Relaxed crystal structures

Ni6Al2B (Fm-3m), relaxed in r2SCAN:
{"group": "Fm-3m", "cell": {"a": 7.259}, "sites": [["Ni", "24e", 0.26, 0, 0], ["Al", "8c", 0.25, 0.25, 0.25], ["B", "4a", 0, 0, 0]]}

La6FeSn2 (Fm-3m), relaxed in r2SCAN:
{"group": "Fm-3m", "cell": {"a": 10.358}, "sites": [["La", "24e", 0.2511, 0, 0], ["Fe", "4a", 0, 0, 0], ["Sn", "8c", 0.25, 0.25, 0.25]]}

Sc6FeAl2 (Fm-3m), relaxed in r2SCAN:
{"group": "Fm-3m", "cell": {"a": 9.169}, "sites": [["Sc", "24e", 0.2559, 0, 0], ["Al", "8c", 0.25, 0.25, 0.25], ["Fe", "4a", 0, 0, 0]]}
